Relaxed crystal structures

La3ThTi2V2O12 (P1), relaxed in r2SCAN:
{"group": "P1", "cell": {"a": 5.55, "b": 5.679, "c": 7.881, "alpha": 88.97, "beta": 89.76, "gamma": 90.46}, "sites": [["Th", "1a", 0.9897, 0.0631, 0.2433], ["La", "1a", 0.5099, 0.5517, 0.2494], ["La", "1a", 0.008, 0.9484, 0.7526], ["La", "1a", 0.4885, 0.4511, 0.753], ["Ti", "1a", 0.0024, 0.5021, -0.0016], ["Ti", "1a", 0.4974, 0, 0.5019], ["V", "1a", 0.4993, -0.0004, -0.0007], ["V", "1a", 0.0017, 0.5013, 0.4996], ["O", "1a", 0.0847, 0.473, 0.247], ["O", "1a", 0.4033, 0.9828, 0.2557], ["O", "1a", 0.9134, 0.52, 0.7535], ["O", "1a", 0.5767, 0.0158, 0.7414], ["O", "1a", 0.7076, 0.2993, 0.0475], ["O", "1a", 0.7909, 0.8054, 0.448], ["O", "1a", 0.3009, 0.6935, 0.9614], ["O", "1a", 0.2159, 0.2026, 0.5362], ["O", "1a", 0.1946, 0.2016, 0.9591], ["O", "1a", 0.3011, 0.715, 0.543], ["O", "1a", 0.8099, 0.8032, 0.0526], ["O", "1a", 0.7099, 0.2775, 0.4477]]}

Ti3VO6 (R3), relaxed in SCAN:
{"group": "R3", "cell": {"a": 5.063, "c": 13.884}, "sites": [["V", "3a", 0, 0, 0.348], ["Ti", "3a", 0, 0, 0.1547], ["Ti", "3a", 0, 0, 0.6567], ["Ti", "3a", 0, 0, 0.851], ["O", "9b", 0.3146, -0.0016, 0.2515], ["O", "9b", 0.6865, -0.0126, 0.754]]}

HfTi2VO6 (R3), relaxed in r2SCAN:
{"group": "R3", "cell": {"a": 5.178, "c": 14.198}, "sites": [["V", "3a", 0, 0, 0.348], ["Ti", "3a", 0, 0, 0.1543], ["Hf", "3a", 0, 0, 0.6528], ["Ti", "3a", 0, 0, 0.8497], ["O", "9b", 0.3125, 0.0053, 0.2507], ["O", "9b", 0.6883, -0.0078, 0.7548]]}
